Relaxed structures from a DFT study of SiH2 adsorbed on bare cubic TaN(100), distorted

They can include metastable forms and reference structures, such as a clean host or a free molecule. Learned potentials proposed many of the starting structures, and made any amorphous part.

A slab (2 H, 48 N, 1 Si and 48 Ta atoms), relaxed in r2SCAN+rVV10 with the first 32 atoms held:
99
Lattice="12.4087 0 0 0 12.4087 0 0 0 22" pbc="T T F"
N 0 0 5
N 3.102 0 5
N 6.204 0 5
N 9.306 0 5
Ta 1.551 1.551 5
Ta 4.653 1.551 5
Ta 7.755 1.551 5
Ta 10.858 1.551 5
N 0 3.102 5
N 3.102 3.102 5
N 6.204 3.102 5
N 9.306 3.102 5
Ta 1.551 4.653 5
Ta 4.653 4.653 5
Ta 7.755 4.653 5
Ta 10.858 4.653 5
N 0 6.204 5
N 3.102 6.204 5
N 6.204 6.204 5
N 9.306 6.204 5
Ta 1.551 7.755 5
Ta 4.653 7.755 5
Ta 7.755 7.755 5
Ta 10.858 7.755 5
N 0 9.306 5
N 3.102 9.306 5
N 6.204 9.306 5
N 9.306 9.306 5
Ta 1.551 10.858 5
Ta 4.653 10.858 5
Ta 7.755 10.858 5
Ta 10.858 10.858 5
N 10.713 1.34 7.093
N 4.576 1.471 7.088
N 1.641 1.762 7.109
N 7.771 1.777 7.11
Ta 6.091 3.218 7.142
N 1.497 4.416 7.116
N 7.779 4.628 7.105
N 11.008 4.803 7.094
Ta 0.311 6.179 7.138
N 11.049 7.536 7.092
N 4.72 7.707 7.105
N 7.618 7.733 7.111
N 1.596 7.908 7.083
Ta 3.259 9.317 7.148
N 7.871 10.591 7.129
N 1.551 10.665 7.117
N 10.749 10.984 7.103
N 4.557 11.057 7.095
Ta 2.896 0 7.159
Ta 12.26 3.014 7.161
Ta 9.475 3.126 7.165
Ta 3.279 3.291 7.194
Ta 6.026 6.014 7.198
Ta 3.099 6.176 7.174
Ta 9.31 6.217 7.214
Ta 9.48 9.197 7.161
Ta 12.26 9.303 7.155
Ta 6.088 9.399 7.156
Ta 0.054 12.401 7.185
Ta 6.231 12.392 7.155
Ta 9.058 12.399 7.161
Ta 4.778 1.39 9.199
Ta 7.639 1.394 9.211
Ta 1.433 1.46 9.212
Ta 10.959 1.46 9.199
Ta 10.765 4.714 9.193
Ta 7.935 4.753 9.219
Ta 4.544 7.544 9.243
Ta 7.9 7.61 9.212
Ta 10.751 7.652 9.201
Ta 4.776 10.923 9.206
Ta 7.625 10.92 9.218
Ta 1.421 10.974 9.217
Ta 10.955 10.97 9.21
Ta 4.744 4.539 9.309
Ta 1.709 4.795 9.294
N 12.395 6.207 9.308
N 3.133 9.32 9.311
N 3.112 2.997 9.361
N 9.302 3.019 9.41
N 6.259 3.071 9.416
N 0.027 3.165 9.37
N 6.193 9.209 9.355
N 9.281 9.336 9.39
N 12.405 9.262 9.367
N 3.081 12.391 9.429
N 9.289 12.374 9.433
N 6.309 6.191 9.459
Ta 1.562 7.773 9.669
N 12.393 0.009 9.904
N 9.37 6.188 9.934
N 6.202 12.367 9.956
N 3.564 5.919 10.315
H 1.512 4.847 11.283
N 1.677 7.571 11.509
Si 2.462 6.097 11.643
H 2.965 5.65 12.964

A slab (2 H, 48 N, 1 Si and 48 Ta atoms), relaxed in r2SCAN+rVV10 with the first 32 atoms held:
99
Lattice="12.4087 0 0 0 12.4087 0 0 0 22" pbc="T T F"
N 0 0 5
N 3.102 0 5
N 6.204 0 5
N 9.306 0 5
Ta 1.551 1.551 5
Ta 4.653 1.551 5
Ta 7.755 1.551 5
Ta 10.858 1.551 5
N 0 3.102 5
N 3.102 3.102 5
N 6.204 3.102 5
N 9.306 3.102 5
Ta 1.551 4.653 5
Ta 4.653 4.653 5
Ta 7.755 4.653 5
Ta 10.858 4.653 5
N 0 6.204 5
N 3.102 6.204 5
N 6.204 6.204 5
N 9.306 6.204 5
Ta 1.551 7.755 5
Ta 4.653 7.755 5
Ta 7.755 7.755 5
Ta 10.858 7.755 5
N 0 9.306 5
N 3.102 9.306 5
N 6.204 9.306 5
N 9.306 9.306 5
Ta 1.551 10.858 5
Ta 4.653 10.858 5
Ta 7.755 10.858 5
Ta 10.858 10.858 5
N 4.606 1.511 7.101
N 10.646 1.481 7.138
N 1.78 1.582 7.101
N 7.779 1.67 7.106
Ta 9.358 3.248 7.147
N 1.482 4.68 7.092
N 11.083 4.701 7.084
Ta 6.029 6.044 7.129
Ta 9.339 6.001 7.12
N 7.787 7.619 7.065
N 1.76 7.72 7.113
N 10.682 7.744 7.142
N 4.579 7.803 7.076
N 7.587 10.752 7.116
N 1.383 10.934 7.088
N 10.926 10.911 7.125
Ta 3.136 12.255 7.135
Ta 9.206 12.273 7.134
Ta 0.021 0.206 7.169
Ta 0.006 3.017 7.197
Ta 6.068 3.223 7.165
Ta 3.262 3.257 7.164
N 7.689 4.633 7.154
Ta 3.254 6.056 7.181
Ta 0.015 6.388 7.171
Ta 12.406 9.232 7.209
Ta 9.243 9.375 7.182
Ta 3.088 9.451 7.166
N 4.809 10.766 7.16
Ta 6.235 12.403 7.248
Ta 6.229 9.15 7.381
Ta 4.771 1.442 9.205
Ta 7.633 1.463 9.213
Ta 1.454 1.652 9.211
Ta 10.96 1.657 9.235
Ta 1.452 4.535 9.194
Ta 10.981 4.534 9.196
Ta 4.644 4.665 9.245
N 6.329 6.134 9.178
Ta 1.476 7.864 9.224
Ta 7.709 7.856 9.223
Ta 1.457 10.732 9.216
Ta 10.996 10.726 9.24
N 3.044 6.234 9.32
N 9.359 6.17 9.286
Ta 11.013 7.89 9.259
Ta 4.767 11 9.282
Ta 7.665 10.992 9.28
N 3.07 0.002 9.388
N 9.347 0.018 9.377
N 12.405 0.002 9.448
N 3.106 3.051 9.396
N 6.266 3.128 9.414
N 9.292 3.105 9.409
Ta 4.853 7.736 9.414
N 3.167 9.313 9.422
N 0.012 6.223 9.455
N 9.32 9.331 9.487
N 6.221 9.425 9.646
Ta 7.759 4.8 9.834
N 0.016 3.089 9.919
N 6.225 0.019 9.978
N 0.036 9.303 9.97
H 4.738 4.934 11.231
N 7.296 5.406 11.487
Si 5.715 6.179 11.616
H 5.295 6.207 13.056

A slab (48 N and 48 Ta atoms), relaxed in r2SCAN+rVV10 with the first 32 atoms held:
96
Lattice="12.4087 0 0 0 12.4087 0 0 0 22" pbc="T T F"
N 0 0 5
N 3.102 0 5
N 6.204 0 5
N 9.306 0 5
Ta 1.551 1.551 5
Ta 4.653 1.551 5
Ta 7.755 1.551 5
Ta 10.858 1.551 5
N 0 3.102 5
N 3.102 3.102 5
N 6.204 3.102 5
N 9.306 3.102 5
Ta 1.551 4.653 5
Ta 4.653 4.653 5
Ta 7.755 4.653 5
Ta 10.858 4.653 5
N 0 6.204 5
N 3.102 6.204 5
N 6.204 6.204 5
N 9.306 6.204 5
Ta 1.551 7.755 5
Ta 4.653 7.755 5
Ta 7.755 7.755 5
Ta 10.858 7.755 5
N 0 9.306 5
N 3.102 9.306 5
N 6.204 9.306 5
N 9.306 9.306 5
Ta 1.551 10.858 5
Ta 4.653 10.858 5
Ta 7.755 10.858 5
Ta 10.858 10.858 5
N 10.718 1.353 7.092
N 4.581 1.474 7.085
N 1.614 1.744 7.114
N 7.78 1.794 7.121
N 1.475 4.375 7.084
N 7.786 4.632 7.104
N 10.993 4.829 7.09
N 11.061 7.546 7.104
N 4.635 7.631 7.087
N 7.605 7.747 7.125
N 1.611 7.88 7.068
Ta 9.448 9.195 7.15
N 7.823 10.612 7.142
N 1.563 10.672 7.121
N 10.741 10.98 7.103
N 4.587 11.07 7.102
Ta 2.909 0.003 7.153
Ta 6.261 0.008 7.165
Ta 9.062 0.012 7.155
Ta 12.244 3.026 7.159
Ta 6.086 3.221 7.156
Ta 9.477 3.151 7.171
Ta 3.288 3.257 7.181
Ta 6.029 6.01 7.192
Ta 3.11 6.085 7.182
Ta 0.302 6.187 7.156
Ta 9.301 6.247 7.21
Ta 3.265 9.328 7.16
Ta 6.059 9.338 7.179
Ta 12.275 9.31 7.154
Ta 0.061 12.4 7.185
Ta 4.777 1.441 9.196
Ta 7.624 1.43 9.221
Ta 1.415 1.458 9.218
Ta 10.95 1.458 9.2
Ta 4.7 4.64 9.229
Ta 10.778 4.704 9.192
Ta 1.637 4.768 9.165
Ta 7.907 4.766 9.217
Ta 7.913 7.63 9.225
Ta 10.801 7.661 9.209
Ta 4.668 7.818 9.19
Ta 7.593 10.935 9.243
Ta 1.419 10.961 9.226
Ta 4.761 10.96 9.212
Ta 10.952 10.96 9.199
N 3.096 3.058 9.348
N 3.12 9.352 9.346
N 3.078 0.009 9.427
N 9.295 3.046 9.41
N 0.007 3.142 9.412
N 6.252 3.119 9.434
N 0.05 6.22 9.364
N 9.296 9.331 9.378
N 12.38 9.291 9.373
N 9.259 12.386 9.424
N 6.26 6.227 9.457
N 3.153 6.253 9.476
N 6.244 9.261 9.485
N 12.382 0.008 9.904
N 9.376 6.195 9.905
N 6.188 0.005 9.956
Ta 1.575 7.813 9.975
N 1.559 7.854 11.688

A slab (2 H, 48 N, 1 Si and 48 Ta atoms), relaxed in rev-vdW-DF2 with the first 32 atoms held:
99
Lattice="12.4534 0 0 0 12.4534 0 0 0 22.0792" pbc="T T F"
N 0 0 5.018
N 3.113 0 5.018
N 6.226 0 5.018
N 9.339 0 5.018
Ta 1.557 1.557 5.018
Ta 4.67 1.557 5.018
Ta 7.783 1.557 5.018
Ta 10.897 1.557 5.018
N 0 3.113 5.018
N 3.113 3.113 5.018
N 6.226 3.113 5.018
N 9.339 3.113 5.018
Ta 1.557 4.67 5.018
Ta 4.67 4.67 5.018
Ta 7.783 4.67 5.018
Ta 10.897 4.67 5.018
N 0 6.226 5.018
N 3.113 6.226 5.018
N 6.226 6.226 5.018
N 9.339 6.226 5.018
Ta 1.557 7.783 5.018
Ta 4.67 7.783 5.018
Ta 7.783 7.783 5.018
Ta 10.897 7.783 5.018
N 0 9.339 5.018
N 3.113 9.339 5.018
N 6.226 9.339 5.018
N 9.339 9.339 5.018
Ta 1.557 10.897 5.018
Ta 4.67 10.897 5.018
Ta 7.783 10.897 5.018
Ta 10.897 10.897 5.018
N 10.801 1.363 7.131
N 4.614 1.479 7.129
N 1.636 1.748 7.14
N 7.788 1.769 7.147
N 1.515 4.455 7.13
N 7.8 4.639 7.14
N 11.011 4.822 7.132
N 11.049 7.57 7.131
N 4.71 7.738 7.139
N 7.642 7.769 7.147
N 1.601 7.929 7.116
N 1.54 10.726 7.147
N 10.817 11.016 7.145
N 4.62 11.08 7.133
Ta 9.137 0 7.206
Ta 12.316 3.05 7.184
Ta 9.485 3.124 7.193
Ta 6.114 3.226 7.172
Ta 3.283 3.284 7.223
Ta 6.059 6.056 7.228
Ta 0.275 6.205 7.187
Ta 3.101 6.199 7.194
Ta 9.316 6.243 7.25
Ta 9.485 9.246 7.195
Ta 12.313 9.32 7.179
Ta 3.251 9.369 7.175
Ta 6.119 9.415 7.183
N 7.876 10.67 7.157
Ta 0.079 12.448 7.227
Ta 2.955 12.448 7.209
Ta 6.285 12.443 7.188
Ta 4.773 1.422 9.243
Ta 10.969 1.487 9.244
Ta 10.819 4.714 9.234
Ta 10.798 7.7 9.241
Ta 7.683 1.416 9.262
Ta 1.461 1.473 9.256
Ta 4.752 4.57 9.343
Ta 1.696 4.789 9.324
Ta 7.926 4.757 9.261
Ta 4.568 7.59 9.281
Ta 7.898 7.672 9.255
Ta 1.462 10.992 9.258
Ta 4.772 10.961 9.252
Ta 7.673 10.964 9.268
Ta 10.958 10.987 9.256
N 3.122 3.019 9.411
N 0.022 3.17 9.417
N 12.438 6.234 9.37
N 6.202 9.259 9.401
N 12.436 9.304 9.413
N 3.135 9.357 9.364
N 9.34 3.046 9.464
N 6.278 3.088 9.451
N 6.309 6.22 9.505
N 9.317 9.377 9.451
N 3.093 12.441 9.508
N 9.324 12.428 9.511
Ta 1.544 7.816 9.701
N 12.433 0.004 9.82
N 9.389 6.21 9.866
N 6.22 12.42 9.927
N 3.519 5.967 10.308
H 1.508 4.869 11.332
N 1.657 7.596 11.551
Si 2.462 6.124 11.692
H 3.013 5.684 13.005

A slab (2 H, 48 N, 1 Si and 48 Ta atoms), relaxed in vdW-DF2 with the first 32 atoms held:
99
Lattice="12.7711 0 0 0 12.7711 0 0 0 22.6424" pbc="T T F"
N 0 0 5.146
N 3.193 0 5.146
N 6.385 0 5.146
N 9.578 0 5.146
Ta 1.596 1.596 5.146
Ta 4.789 1.596 5.146
Ta 7.981 1.596 5.146
Ta 11.175 1.596 5.146
N 0 3.193 5.146
N 3.193 3.193 5.146
N 6.385 3.193 5.146
N 9.578 3.193 5.146
Ta 1.596 4.789 5.146
Ta 4.789 4.789 5.146
Ta 7.981 4.789 5.146
Ta 11.175 4.789 5.146
N 0 6.385 5.146
N 3.193 6.385 5.146
N 6.385 6.385 5.146
N 9.578 6.385 5.146
Ta 1.596 7.981 5.146
Ta 4.789 7.981 5.146
Ta 7.981 7.981 5.146
Ta 11.175 7.981 5.146
N 0 9.578 5.146
N 3.193 9.578 5.146
N 6.385 9.578 5.146
N 9.578 9.578 5.146
Ta 1.596 11.175 5.146
Ta 4.789 11.175 5.146
Ta 7.981 11.175 5.146
Ta 11.175 11.175 5.146
Ta 2.928 0.004 7.342
N 10.973 1.367 7.304
N 4.684 1.507 7.303
N 1.722 1.83 7.342
N 8.038 1.837 7.344
Ta 6.286 3.303 7.342
N 1.541 4.55 7.326
N 8.019 4.765 7.329
N 11.379 4.935 7.333
N 11.421 7.774 7.3
N 4.899 7.921 7.32
N 7.868 7.954 7.313
N 1.646 8.127 7.268
N 11.036 11.314 7.332
N 4.638 11.365 7.301
Ta 9.265 12.742 7.345
Ta 0.009 0.002 7.405
Ta 12.647 3.081 7.376
Ta 9.776 3.229 7.368
Ta 3.387 3.411 7.411
Ta 6.197 6.151 7.41
Ta 0.34 6.362 7.358
Ta 3.212 6.352 7.406
Ta 9.62 6.397 7.446
Ta 9.778 9.454 7.372
Ta 3.365 9.55 7.364
Ta 12.63 9.601 7.364
Ta 6.283 9.682 7.37
N 8.14 10.85 7.372
N 1.635 10.958 7.372
Ta 6.35 12.748 7.385
Ta 4.877 1.374 9.493
Ta 7.792 1.395 9.5
Ta 1.445 1.532 9.503
Ta 11.277 1.557 9.483
Ta 8.259 4.933 9.526
Ta 11.124 4.912 9.495
Ta 4.644 7.65 9.549
Ta 8.147 7.839 9.494
Ta 11.055 7.898 9.499
N 3.264 9.458 9.55
Ta 4.943 11.182 9.495
Ta 7.834 11.229 9.504
Ta 11.242 11.319 9.505
Ta 1.378 11.37 9.525
N 3.211 3.082 9.618
N 9.617 3.167 9.645
N 0.055 3.296 9.629
Ta 4.914 4.595 9.605
Ta 1.796 4.975 9.576
N 0.031 6.445 9.584
N 6.413 9.471 9.595
N 12.752 9.583 9.646
N 6.408 3.093 9.666
N 6.549 6.349 9.687
N 9.559 9.613 9.653
N 3.141 12.717 9.656
N 9.538 12.762 9.657
Ta 1.564 8.077 10.041
N 12.701 0.055 10.214
N 9.665 6.401 10.266
N 6.35 12.697 10.252
N 3.818 6.021 10.723
H 1.651 5.046 11.605
N 1.836 7.736 11.858
Si 2.642 6.246 11.999
H 3.093 5.81 13.336

A slab (2 H, 48 N, 1 Si and 48 Ta atoms), relaxed in RPBE with the first 32 atoms held:
99
Lattice="12.5552 0 0 0 12.5552 0 0 0 22.2596" pbc="T T F"
N 0 0 5.059
N 3.139 0 5.059
N 6.277 0 5.059
N 9.416 0 5.059
Ta 1.569 1.569 5.059
Ta 4.708 1.569 5.059
Ta 7.846 1.569 5.059
Ta 10.986 1.569 5.059
N 0 3.139 5.059
N 3.139 3.139 5.059
N 6.277 3.139 5.059
N 9.416 3.139 5.059
Ta 1.569 4.708 5.059
Ta 4.708 4.708 5.059
Ta 7.846 4.708 5.059
Ta 10.986 4.708 5.059
N 0 6.277 5.059
N 3.139 6.277 5.059
N 6.277 6.277 5.059
N 9.416 6.277 5.059
Ta 1.569 7.846 5.059
Ta 4.708 7.846 5.059
Ta 7.846 7.846 5.059
Ta 10.986 7.846 5.059
N 0 9.416 5.059
N 3.139 9.416 5.059
N 6.277 9.416 5.059
N 9.416 9.416 5.059
Ta 1.569 10.986 5.059
Ta 4.708 10.986 5.059
Ta 7.846 10.986 5.059
Ta 10.986 10.986 5.059
N 10.859 1.371 7.177
N 4.634 1.484 7.175
N 1.661 1.769 7.192
N 7.872 1.791 7.204
Ta 12.421 3.065 7.244
Ta 6.174 3.244 7.226
Ta 9.575 3.157 7.248
N 1.528 4.485 7.192
N 7.865 4.674 7.193
N 11.127 4.859 7.18
Ta 0.29 6.253 7.242
N 11.163 7.636 7.178
N 4.762 7.799 7.189
N 7.702 7.829 7.196
N 1.613 7.993 7.162
Ta 9.574 9.317 7.247
Ta 3.284 9.434 7.238
Ta 12.413 9.409 7.238
Ta 6.167 9.5 7.24
N 7.957 10.731 7.21
N 1.564 10.803 7.205
N 10.884 11.106 7.192
N 4.636 11.173 7.178
Ta 6.308 12.545 7.228
Ta 3.315 3.319 7.283
Ta 6.111 6.096 7.288
Ta 3.129 6.253 7.257
Ta 9.409 6.289 7.278
Ta 0.056 12.545 7.258
Ta 2.959 12.548 7.256
Ta 9.19 12.548 7.258
Ta 4.814 1.417 9.304
Ta 7.722 1.412 9.322
Ta 1.446 1.48 9.317
Ta 11.074 1.486 9.305
Ta 8.029 4.815 9.325
Ta 10.907 4.775 9.294
Ta 7.984 7.711 9.311
Ta 10.876 7.748 9.302
Ta 4.819 11.049 9.312
Ta 1.434 11.113 9.325
Ta 7.718 11.051 9.322
Ta 11.066 11.107 9.32
Ta 4.81 4.582 9.426
Ta 1.733 4.852 9.41
N 12.547 6.295 9.447
Ta 4.609 7.61 9.352
N 3.161 9.412 9.428
N 3.15 3.039 9.486
N 6.329 3.098 9.544
N 9.423 3.078 9.534
N 0.025 3.2 9.493
N 6.252 9.329 9.478
N 9.387 9.442 9.517
N 12.528 9.395 9.497
N 6.389 6.262 9.584
N 3.108 12.538 9.571
N 9.39 12.529 9.576
Ta 1.544 7.904 9.807
N 12.529 0.018 10.011
N 9.475 6.265 10.033
N 6.263 12.512 10.052
N 3.666 5.967 10.484
H 1.534 4.917 11.408
N 1.709 7.669 11.655
Si 2.502 6.175 11.776
H 2.966 5.719 13.123

A slab (48 N and 48 Ta atoms), relaxed in rev-vdW-DF2 with the first 32 atoms held:
96
Lattice="12.4534 0 0 0 12.4534 0 0 0 22.0792" pbc="T T F"
N 0 0 5.018
N 3.113 0 5.018
N 6.226 0 5.018
N 9.339 0 5.018
Ta 1.557 1.557 5.018
Ta 4.67 1.557 5.018
Ta 7.783 1.557 5.018
Ta 10.897 1.557 5.018
N 0 3.113 5.018
N 3.113 3.113 5.018
N 6.226 3.113 5.018
N 9.339 3.113 5.018
Ta 1.557 4.67 5.018
Ta 4.67 4.67 5.018
Ta 7.783 4.67 5.018
Ta 10.897 4.67 5.018
N 0 6.226 5.018
N 3.113 6.226 5.018
N 6.226 6.226 5.018
N 9.339 6.226 5.018
Ta 1.557 7.783 5.018
Ta 4.67 7.783 5.018
Ta 7.783 7.783 5.018
Ta 10.897 7.783 5.018
N 0 9.339 5.018
N 3.113 9.339 5.018
N 6.226 9.339 5.018
N 9.339 9.339 5.018
Ta 1.557 10.897 5.018
Ta 4.67 10.897 5.018
Ta 7.783 10.897 5.018
Ta 10.897 10.897 5.018
N 10.823 1.373 7.134
N 4.625 1.479 7.127
N 1.612 1.742 7.15
N 1.519 4.443 7.123
N 7.815 4.641 7.14
N 10.972 4.844 7.133
N 11.043 7.584 7.139
N 4.659 7.678 7.133
N 1.617 7.888 7.106
N 1.558 10.731 7.148
N 10.82 11.015 7.147
N 4.635 11.096 7.138
Ta 2.962 0.003 7.204
Ta 6.307 0.011 7.199
Ta 9.147 0.022 7.203
N 7.796 1.78 7.156
Ta 9.49 3.137 7.197
Ta 12.313 3.074 7.191
Ta 3.295 3.249 7.205
Ta 6.114 3.227 7.186
Ta 3.122 6.117 7.211
Ta 6.069 6.053 7.219
Ta 0.243 6.214 7.189
N 7.633 7.788 7.158
Ta 9.455 9.25 7.191
Ta 12.334 9.32 7.178
Ta 3.258 9.371 7.181
Ta 6.096 9.377 7.203
N 7.844 10.69 7.17
Ta 0.096 12.451 7.232
Ta 9.299 6.275 7.262
Ta 4.769 1.467 9.238
Ta 10.956 1.502 9.245
Ta 10.845 4.694 9.237
Ta 1.615 4.766 9.224
Ta 10.859 7.722 9.25
Ta 4.673 7.803 9.242
Ta 10.95 10.963 9.244
Ta 7.674 1.444 9.269
Ta 1.455 1.485 9.262
Ta 4.7 4.654 9.277
Ta 7.898 4.766 9.261
Ta 7.902 7.7 9.264
Ta 1.46 10.97 9.261
Ta 4.762 10.979 9.253
Ta 7.656 10.971 9.284
N 3.111 3.067 9.4
N 0.034 6.242 9.418
N 12.427 9.326 9.42
N 3.131 9.376 9.384
N 3.092 0.003 9.503
N 0.002 3.146 9.483
N 6.266 3.125 9.469
N 9.332 3.069 9.47
N 6.27 6.245 9.505
N 3.145 6.263 9.499
N 6.252 9.303 9.51
N 9.332 9.379 9.455
N 9.306 12.439 9.504
N 12.42 0.001 9.775
N 9.402 6.221 9.798
N 6.208 0 9.91
Ta 1.581 7.825 10.01
N 1.581 7.854 11.741

A slab (48 N and 48 Ta atoms), relaxed in vdW-DF2 with the first 32 atoms held:
96
Lattice="12.7711 0 0 0 12.7711 0 0 0 22.6424" pbc="T T F"
N 0 0 5.146
N 3.193 0 5.146
N 6.385 0 5.146
N 9.578 0 5.146
Ta 1.596 1.596 5.146
Ta 4.789 1.596 5.146
Ta 7.981 1.596 5.146
Ta 11.175 1.596 5.146
N 0 3.193 5.146
N 3.193 3.193 5.146
N 6.385 3.193 5.146
N 9.578 3.193 5.146
Ta 1.596 4.789 5.146
Ta 4.789 4.789 5.146
Ta 7.981 4.789 5.146
Ta 11.175 4.789 5.146
N 0 6.385 5.146
N 3.193 6.385 5.146
N 6.385 6.385 5.146
N 9.578 6.385 5.146
Ta 1.596 7.981 5.146
Ta 4.789 7.981 5.146
Ta 7.981 7.981 5.146
Ta 11.175 7.981 5.146
N 0 9.578 5.146
N 3.193 9.578 5.146
N 6.385 9.578 5.146
N 9.578 9.578 5.146
Ta 1.596 11.175 5.146
Ta 4.789 11.175 5.146
Ta 7.981 11.175 5.146
Ta 11.175 11.175 5.146
Ta 2.926 0.005 7.342
N 10.958 1.346 7.328
N 4.673 1.536 7.293
N 1.67 1.792 7.336
N 8.001 1.838 7.338
N 1.445 4.456 7.33
N 8.027 4.76 7.327
N 11.377 4.932 7.31
Ta 0.395 6.364 7.346
N 4.869 7.885 7.287
N 7.855 7.98 7.319
N 1.687 8.115 7.259
N 11.03 11.275 7.319
N 4.632 11.406 7.348
Ta 6.359 0.025 7.39
Ta 12.602 3.054 7.357
Ta 9.745 3.23 7.367
Ta 6.255 3.328 7.357
Ta 3.368 3.402 7.395
Ta 6.231 6.175 7.395
Ta 3.291 6.321 7.38
Ta 9.642 6.395 7.429
N 11.456 7.748 7.354
Ta 9.764 9.415 7.354
Ta 3.358 9.568 7.406
Ta 12.653 9.582 7.368
Ta 6.263 9.675 7.361
N 8.138 10.845 7.387
N 1.626 10.967 7.353
Ta 0.011 12.743 7.402
Ta 9.255 12.748 7.354
Ta 11.207 1.444 9.481
Ta 1.353 1.473 9.517
Ta 4.885 1.519 9.486
Ta 7.798 1.462 9.505
Ta 4.958 4.813 9.503
Ta 11.133 4.794 9.48
Ta 8.25 4.878 9.512
Ta 1.881 5.014 9.455
Ta 8.241 7.774 9.514
Ta 11.159 7.813 9.511
Ta 4.699 8.231 9.504
Ta 11.263 11.231 9.487
Ta 1.428 11.287 9.523
Ta 7.733 11.282 9.527
Ta 4.847 11.365 9.518
N 12.697 3.138 9.641
N 3.192 3.214 9.583
N 0.136 6.356 9.607
N 6.544 6.367 9.649
N 9.62 9.509 9.611
N 12.747 9.548 9.641
N 3.126 0.062 9.673
N 9.577 3.094 9.664
N 6.438 3.212 9.686
N 6.369 9.581 9.716
N 3.164 9.686 9.675
N 9.471 12.699 9.666
N 3.311 6.509 9.784
N 9.707 6.341 10.24
N 12.681 12.755 10.205
N 6.33 0.034 10.273
Ta 1.572 8.064 10.352
N 1.503 8.086 12.094
